Relaxed surfaces of TaTi4C4 (C2/m)

Miller indices refer to the conventional cell with roughly a = 10.2 Å, b = 3.1 Å, c = 7.5 Å, beta = 119.5°. A slab's termination, or an adsorbate's site, needn't be the most stable one. Unless it was free, the lattice is the bulk crystal's, which may come from another functional.

A (31-2) slab with C2TaTi4 beyond the crystal's formula (C38Ta10Ti40), relaxed in r2SCAN:
88
Lattice="6.9125 0 0 0.048 13.7166 0 0 0 23.8608" pbc="T T F"
C 2.088 0.714 7.476
C 0.711 4.778 7.466
C 4.87 6.159 7.496
C 2.126 7.578 7.492
C 6.226 8.967 7.514
C 0.748 11.663 7.504
C 4.895 13.039 7.482
Ti 4.102 1.269 7.647
Ti 5.651 4.274 7.61
Ti 5.689 11.016 7.6
Ti 1.359 2.763 7.694
Ti 2.767 5.596 7.655
Ta 0.032 6.878 7.679
Ti 4.231 8.163 7.668
Ti 1.285 9.574 7.677
Ti 2.828 12.433 7.676
Ta 0.078 13.636 7.68
C 4.204 1.424 9.691
Ti 0.792 4.819 9.673
C 2.83 5.473 9.735
C 4.208 8.266 9.716
Ti 0.832 11.676 9.693
C 2.857 12.326 9.747
Ta 2.086 0.702 9.779
Ti 6.275 2.021 9.838
C 1.365 2.793 9.761
Ti 3.371 3.413 9.815
Ti 4.863 6.232 9.763
C 6.933 6.854 9.759
Ta 2.105 7.56 9.775
Ti 6.276 8.888 9.794
C 1.406 9.65 9.759
Ti 3.398 10.272 9.825
Ti 4.89 13.095 9.755
C 0.048 13.692 9.758
Ti 2.884 5.519 11.82
Ti 2.918 12.376 11.822
Ti 0 0.06 11.91
Ta 4.168 1.386 11.93
C 6.257 2.09 11.902
C 3.474 3.483 11.935
C 4.885 6.145 11.928
Ti 0.026 6.926 11.906
Ta 4.192 8.244 11.93
C 6.283 8.951 11.91
C 3.5 10.344 11.933
C 4.91 13.005 11.926
C 2.079 0.682 11.959
Ti 1.424 2.712 11.95
Ti 5.466 4.112 12.039
C 2.101 7.537 11.951
Ti 1.446 9.562 11.955
Ti 5.5 10.969 12.04
Ti 2.062 0.751 14.022
Ti 4.986 6.217 14.036
Ti 5.014 13.075 14.046
Ta 6.25 2.07 14.082
C 1.424 2.796 14.102
Ti 3.495 3.393 14.105
C 5.528 4.162 14.114
C 0.066 6.839 14.102
Ti 2.109 7.6 14.067
C 4.176 8.222 14.145
Ta 6.279 8.929 14.086
C 1.452 9.634 14.102
Ti 3.521 10.256 14.098
C 5.555 11.015 14.126
C 0.107 13.695 14.1
C 4.132 1.347 14.17
Ti 0.64 4.812 14.168
Ti 0.68 11.669 14.188
Ti 0.065 0.009 16.167
Ti 4.234 1.503 16.214
Ta 1.394 2.852 16.181
Ti 5.557 4.055 16.185
Ti 0.187 6.915 16.184
Ti 4.154 8.325 16.193
Ta 1.44 9.61 16.182
Ti 5.618 10.892 16.205
Ti 2.696 5.472 16.261
C 2.159 7.521 16.347
Ti 2.733 12.214 16.251
C 6.249 2.058 16.385
C 3.49 3.45 16.379
C 0.724 4.825 16.357
C 6.258 8.91 16.369
C 3.515 10.329 16.365
C 0.761 11.711 16.395

A (31-2) slab with TaTi4 beyond the crystal's formula (C36Ta10Ti40), relaxed in r2SCAN:
86
Lattice="9.7205 0 0 0.0768 9.7542 0 0 0 23.8608" pbc="T T F"
C 7.735 0.993 7.502
C 1.011 2.001 7.48
C 6.825 3.898 7.478
C 5.867 6.829 7.475
C 8.835 7.793 7.5
C 2.037 8.78 7.465
Ti 2.813 0.931 7.64
Ti 1.002 7.014 7.632
Ta 9.709 0.012 7.677
Ti 5.984 1.998 7.671
Ti 8.705 2.83 7.683
Ti 1.929 3.85 7.684
Ta 5.008 4.91 7.66
Ti 7.773 5.918 7.679
Ti 3.925 7.796 7.701
Ti 6.965 8.753 7.664
C 2.978 1.004 9.719
C 1.969 3.972 9.691
Ti 6.88 3.972 9.685
C 4.902 4.855 9.744
Ti 2.057 8.85 9.686
C 6.873 8.827 9.714
Ti 7.832 0.977 9.802
Ta 0.99 1.968 9.782
Ti 3.873 2.979 9.798
C 8.732 2.952 9.766
Ti 9.694 4.808 9.838
Ti 3.016 5.859 9.842
C 7.872 5.873 9.75
Ta 5.881 6.835 9.777
C 3.897 7.818 9.766
Ti 8.765 7.851 9.768
C 0.079 9.749 9.759
Ti 4.877 9.67 9.811
Ti 2.976 1.057 11.809
Ti 7.865 5.951 11.827
C 4.829 0.046 11.929
Ti 9.668 0.047 11.908
C 7.779 1.021 11.907
C 3.951 2.929 11.916
Ta 1.976 3.923 11.93
Ti 4.862 4.923 11.906
C 9.722 4.917 11.945
C 2.96 5.899 11.905
C 8.844 7.8 11.932
Ta 6.875 8.8 11.93
C 0.992 1.947 11.956
Ti 5.808 1.895 12.034
Ti 8.811 2.923 11.955
C 5.894 6.825 11.954
Ti 4.005 7.799 11.952
Ti 0.976 6.789 12.052
Ti 0.936 1.987 14.019
Ti 3.979 3.038 14.023
C 0.055 0.028 14.095
Ta 7.792 1.011 14.084
C 5.801 1.973 14.111
C 8.77 2.991 14.117
Ti 0.08 4.867 14.063
C 4.94 4.894 14.095
Ta 2.962 5.878 14.079
C 0.974 6.842 14.142
Ti 5.841 6.869 14.058
C 3.95 7.851 14.101
Ti 8.872 7.931 14.05
C 6.877 8.773 14.147
Ti 4.985 9.749 14.093
C 1.984 3.874 14.17
Ti 6.793 3.874 14.176
Ti 1.972 8.751 14.175
Ti 0.027 0.05 16.16
Ti 2.95 0.832 16.229
Ti 5.9 1.928 16.182
Ta 8.665 2.936 16.201
Ti 2.024 3.996 16.177
Ti 4.968 5.016 16.178
Ti 7.689 5.848 16.19
Ti 1.14 6.915 16.221
Ta 3.964 7.834 16.183
Ti 6.785 8.847 16.197
C 4.837 0.053 16.36
C 7.805 1.017 16.385
C 6.848 3.948 16.383
C 2.941 5.845 16.38
C 5.938 6.853 16.358
C 1.992 8.82 16.396
